Relaxed point defects in YTaN2 (R-3m)

Each is one defect in a periodic cell, named by the atoms that it adds and removes. Nearby atoms may have rearranged, and its site needn't be the most stable one. Unless it was free, the lattice is the bulk crystal's, which may come from another functional.

One N vacancy (N29Ta15Y15), relaxed in r2SCAN:
59
Lattice="-4.8527 8.4051 0 8.0878 -0.9339 -5.364 -8.0878 -0.9339 -5.364" pbc="T T T"
Y -4.856 6.54 -10.656
N 1.636 -0.927 -9.252
N -1.634 -0.923 -9.25
N -3.227 1.869 -9.225
N -0.006 1.877 -9.219
N -4.85 4.644 -9.243
N -1.617 4.661 -9.244
Ta 0.002 0.012 -8.061
Ta -6.493 5.595 -8.056
Ta -3.213 5.596 -8.057
Ta -0.044 5.607 -8.051
Ta -3.161 -0.016 -8.037
Ta 3.154 -0.016 -8.03
Ta -4.839 2.844 -8.034
Ta -1.65 2.813 -8.042
N -4.84 0.942 -6.894
N -6.475 3.71 -6.858
N -0.013 3.735 -6.873
N -1.646 0.949 -6.85
N 1.642 0.956 -6.838
N -3.23 3.712 -6.845
N -8.109 6.548 -6.847
N -1.6 6.542 -6.846
Y -4.86 -0.933 -5.369
Y 4.859 -0.932 -5.369
Y -0.005 1.846 -5.392
Y -6.476 1.863 -5.368
Y -8.058 4.681 -5.364
Y -4.852 4.651 -5.36
Y -1.646 4.675 -5.369
Y 1.612 4.669 -5.368
Y -1.63 -0.927 -5.341
Y 1.635 -0.926 -5.335
Y -3.24 1.867 -5.328
Y 3.241 1.869 -5.327
N -0.002 0.015 -3.885
N -4.861 2.796 -3.871
N -1.596 2.804 -3.852
N 1.607 2.8 -3.854
N -0.004 5.597 -3.891
N -3.24 -0.007 -3.847
N 3.239 -0.001 -3.84
N -6.477 5.6 -3.831
N -3.228 5.6 -3.836
Ta -1.574 0.901 -2.685
Ta 1.568 0.911 -2.688
Ta -6.423 3.713 -2.685
Ta -3.265 3.743 -2.684
Ta 0.001 3.767 -2.683
Ta -1.563 6.525 -2.685
Ta -4.861 6.567 -2.71
N -3.25 1.87 -1.525
N 0.001 1.859 -1.489
N -4.861 4.672 -1.487
N -1.602 4.671 -1.494
N -6.453 7.467 -1.496
N -3.252 7.475 -1.505
Y -1.609 2.801 -0.01
Y -3.23 5.608 -0.019
